Relaxed surfaces of PbGeO4 (Pbcn)

Miller indices refer to the conventional cell with roughly a = 4.7 Å, b = 11.9 Å, c = 4.9 Å. A slab's termination, or an adsorbate's site, needn't be the most stable one. Unless it was free, the lattice is the bulk crystal's, which may come from another functional.

A (111) slab with H added as an adsorbate (12 Ge, 1 H, 48 O and 12 Pb atoms, net moment 1 μB), relaxed in r2SCAN with the first 23 atoms held:
73
Lattice="6.8239 0 0 3.2783 12.3431 0 0 0 23.8387" pbc="T T F"
O 4.277 4.071 5.998
O 7.04 7.507 6.296
O 2.184 2.303 6.385
O 4.278 7.438 6.417
O 9.292 11.696 6.406
O 6.847 10.027 6.801
O 5.818 2.093 6.926
Ge 3.915 2.602 6.94
Ge 5.647 8.504 6.904
Pb 7.52 3.517 7.179
O 1.903 5.411 7.192
Pb 9.041 9.794 7.227
O 4.436 9.884 7.189
Pb 4.086 5.61 7.445
O 3.935 0.785 7.557
O 6.279 5.209 7.771
Ge 7.506 6.634 7.824
Pb 5.704 11.595 7.777
Ge 5.802 0.439 7.863
O 8.879 7.946 8.202
O 0.829 0.567 8.324
O 3.801 3.464 8.505
O 6.07 7.854 8.55
O 8.786 11.185 8.872
O 0.982 3.11 9.254
O 5.741 1.343 9.605
O 3.775 6.39 9.562
O 7.883 6.344 9.686
O 6.017 10.85 9.727
Ge 0.733 1.454 10.055
Ge 2.416 7.637 10.064
O 3.648 9.046 10.098
O 2.59 1.132 10.319
Pb 4.194 2.627 10.476
Pb 5.795 8.73 10.455
O 7.962 8.869 10.635
O 5.425 4.432 10.676
Pb 7.594 4.57 10.856
Pb 9.193 10.668 10.914
O 3.955 12.174 11.052
O 2.909 4.266 11.221
Ge 4.152 5.677 11.253
Ge 5.808 11.842 11.284
O 7.325 2.447 11.615
O 5.542 6.965 11.598
O 7.639 11.977 11.733
O 2.779 6.925 11.757
O 5.589 10.175 12.076
O 4.519 2.147 12.656
O 7.309 5.385 12.798
O 2.765 9.823 12.82
O 2.435 0.341 13.016
O 4.513 5.411 13.069
Ge 4.273 0.474 13.448
Ge 5.88 6.64 13.472
Pb 0.825 1.665 13.553
O 7.113 8.044 13.564
O 6.11 0.163 13.876
Pb 2.474 7.638 13.874
O 4.66 7.871 14.13
Pb 5.843 9.743 14.144
O 2.101 3.338 14.178
Pb 4.319 3.669 14.347
Ge 9.459 10.647 14.394
O 7.544 11.134 14.397
Ge 7.711 4.734 14.45
O 6.527 3.192 14.634
O 2.276 5.794 14.917
O 3.9 1.377 15.049
O 6.311 5.75 15.025
O 4.356 10.97 14.954
O 9.114 9.172 15.332
H 4.326 0.938 15.792

A (111) slab with H added as an adsorbate (12 Ge, 1 H, 48 O and 12 Pb atoms, net moment 1 μB), relaxed in r2SCAN with the first 23 atoms held:
73
Lattice="6.8239 0 0 3.2783 12.3431 0 0 0 23.8387" pbc="T T F"
O 4.277 4.071 5.998
O 7.04 7.507 6.296
O 2.184 2.303 6.385
O 4.278 7.438 6.417
O 9.292 11.696 6.406
O 6.847 10.027 6.801
O 5.818 2.093 6.926
Ge 3.915 2.602 6.94
Ge 5.647 8.504 6.904
Pb 7.52 3.517 7.179
O 1.903 5.411 7.192
Pb 9.041 9.794 7.227
O 4.436 9.884 7.189
Pb 4.086 5.61 7.445
O 3.935 0.785 7.557
O 6.279 5.209 7.771
Ge 7.506 6.634 7.824
Pb 5.704 11.595 7.777
Ge 5.802 0.439 7.863
O 8.879 7.946 8.202
O 0.829 0.567 8.324
O 3.801 3.464 8.505
O 6.07 7.854 8.55
O 8.792 11.179 8.877
O 0.978 3.115 9.257
O 5.753 1.341 9.598
O 3.758 6.377 9.581
O 7.87 6.338 9.704
O 6.015 10.847 9.729
Ge 0.742 1.455 10.059
Ge 2.406 7.63 10.071
O 3.639 9.033 10.127
O 2.595 1.125 10.306
Pb 4.191 2.614 10.417
Pb 5.793 8.748 10.445
O 5.415 4.44 10.728
O 7.957 8.851 10.664
Pb 7.583 4.564 10.88
Pb 9.198 10.675 10.934
O 3.966 12.179 11.056
O 2.902 4.261 11.256
Ge 4.125 5.664 11.273
Ge 5.82 11.843 11.292
O 7.372 2.468 11.629
O 5.482 6.972 11.618
O 7.64 11.94 11.742
O 2.759 6.899 11.786
O 5.569 10.169 12.083
O 4.597 2.113 12.478
O 7.242 5.463 12.865
O 2.737 9.816 12.861
O 2.474 0.331 13.019
O 4.506 5.389 13.181
Ge 5.846 6.717 13.429
Ge 4.298 0.497 13.478
Pb 0.851 1.661 13.599
O 7.083 8.072 13.622
O 6.129 0.134 13.777
Pb 2.461 7.697 13.865
O 2.149 3.425 14.106
Pb 4.351 3.479 14.139
O 4.638 7.894 14.155
Pb 5.82 9.83 14.168
Ge 7.768 4.751 14.437
Ge 9.422 10.672 14.435
O 7.543 11.184 14.453
O 6.545 3.365 14.645
O 4.084 1.565 14.945
O 2.146 5.914 15.03
O 4.311 11.012 15.001
O 6.278 5.875 15.143
O 9.082 9.183 15.363
H 6.616 6.536 15.761

A (111) slab with H added as an adsorbate (12 Ge, 1 H, 48 O and 12 Pb atoms, net moment 0.9 μB), relaxed in r2SCAN with the first 23 atoms held:
73
Lattice="6.8239 0 0 3.2783 12.3431 0 0 0 23.8387" pbc="T T F"
O 4.277 4.071 5.998
O 7.04 7.507 6.296
O 2.184 2.303 6.385
O 4.278 7.438 6.417
O 9.292 11.696 6.406
O 6.847 10.027 6.801
O 5.818 2.093 6.926
Ge 3.915 2.602 6.94
Ge 5.647 8.504 6.904
Pb 7.52 3.517 7.179
O 1.903 5.411 7.192
Pb 9.041 9.794 7.227
O 4.436 9.884 7.189
Pb 4.086 5.61 7.445
O 3.935 0.785 7.557
O 6.279 5.209 7.771
Ge 7.506 6.634 7.824
Pb 5.704 11.595 7.777
Ge 5.802 0.439 7.863
O 8.879 7.946 8.202
O 0.829 0.567 8.324
O 3.801 3.464 8.505
O 6.07 7.854 8.55
O 8.785 11.177 8.877
O 0.979 3.11 9.26
O 5.747 1.333 9.601
O 3.79 6.389 9.561
O 7.878 6.339 9.688
O 6.007 10.831 9.74
Ge 2.412 7.625 10.047
Ge 0.736 1.449 10.059
O 3.632 9.039 10.142
O 2.582 1.107 10.325
Pb 4.186 2.615 10.411
Pb 5.789 8.721 10.468
O 5.432 4.436 10.704
O 7.96 8.844 10.679
Pb 7.597 4.569 10.884
Pb 9.179 10.663 10.941
O 3.946 12.158 11.057
O 2.917 4.258 11.218
Ge 4.157 5.657 11.254
Ge 5.798 11.826 11.3
O 7.366 2.454 11.625
O 2.768 6.886 11.728
O 5.481 6.975 11.677
O 7.617 11.921 11.774
O 5.532 10.165 12.103
O 4.539 2.126 12.475
O 7.308 5.461 12.815
O 2.679 9.774 12.944
O 2.44 0.316 13.062
O 4.466 5.372 13.141
Ge 4.291 0.531 13.477
Ge 5.827 6.675 13.544
Pb 0.874 1.719 13.59
O 6.157 0.179 13.722
O 7.081 8.081 13.652
Pb 2.423 7.617 13.764
O 2.116 3.452 14.206
Pb 4.333 3.514 14.151
O 4.573 7.891 14.181
Pb 5.797 9.827 14.195
Ge 9.402 10.768 14.426
Ge 7.692 4.808 14.472
O 7.576 11.223 14.488
O 6.517 3.282 14.566
O 4.075 1.586 14.944
O 2.217 5.908 14.979
O 6.276 5.788 15.068
O 4.228 10.957 15.123
O 9.01 9.242 15.475
H 2.877 9.122 16.138

A (111) slab (12 Ge, 48 O and 12 Pb atoms), relaxed in r2SCAN with the first 23 atoms held:
72
Lattice="6.8239 0 0 3.2783 12.3431 0 0 0 23.8387" pbc="T T F"
O 4.277 4.071 5.998
O 7.04 7.507 6.296
O 2.184 2.303 6.385
O 4.278 7.438 6.417
O 9.292 11.696 6.406
O 6.847 10.027 6.801
O 5.818 2.093 6.926
Ge 3.915 2.602 6.94
Ge 5.647 8.504 6.904
Pb 7.52 3.517 7.179
O 1.903 5.411 7.192
Pb 9.041 9.794 7.227
O 4.436 9.884 7.189
Pb 4.086 5.61 7.445
O 3.935 0.785 7.557
O 6.279 5.209 7.771
Ge 7.506 6.634 7.824
Pb 5.704 11.595 7.777
Ge 5.802 0.439 7.863
O 8.879 7.946 8.202
O 0.829 0.567 8.324
O 3.801 3.464 8.505
O 6.07 7.854 8.55
O 8.788 11.179 8.874
O 0.982 3.113 9.253
O 5.75 1.338 9.59
O 3.772 6.381 9.568
O 7.878 6.34 9.688
O 6.012 10.836 9.728
Ge 0.74 1.449 10.054
Ge 2.412 7.626 10.075
O 3.641 9.034 10.115
O 2.591 1.117 10.297
Pb 4.188 2.616 10.413
Pb 5.785 8.717 10.472
O 7.953 8.852 10.648
O 5.419 4.433 10.692
Pb 7.586 4.569 10.869
Pb 9.184 10.67 10.928
O 3.957 12.169 11.043
O 2.907 4.252 11.226
Ge 4.136 5.66 11.265
Ge 5.807 11.837 11.287
O 7.36 2.45 11.613
O 5.494 6.946 11.652
O 2.776 6.906 11.773
O 7.621 11.948 11.751
O 5.566 10.174 12.087
O 4.584 2.107 12.467
O 7.302 5.433 12.791
O 2.745 9.822 12.836
O 2.44 0.375 13.017
O 4.494 5.34 13.139
Ge 4.291 0.504 13.478
Ge 5.867 6.652 13.516
Pb 0.843 1.692 13.564
O 7.093 8.077 13.568
O 6.158 0.157 13.783
Pb 2.462 7.676 13.895
O 2.112 3.402 14.149
Pb 4.33 3.492 14.114
O 4.645 7.876 14.148
Pb 5.853 9.769 14.162
Ge 7.724 4.782 14.437
Ge 9.457 10.683 14.401
O 7.554 11.195 14.416
O 6.525 3.259 14.541
O 4.08 1.591 14.934
O 2.27 5.846 14.924
O 6.332 5.781 15.045
O 4.363 10.982 14.957
O 9.094 9.214 15.342
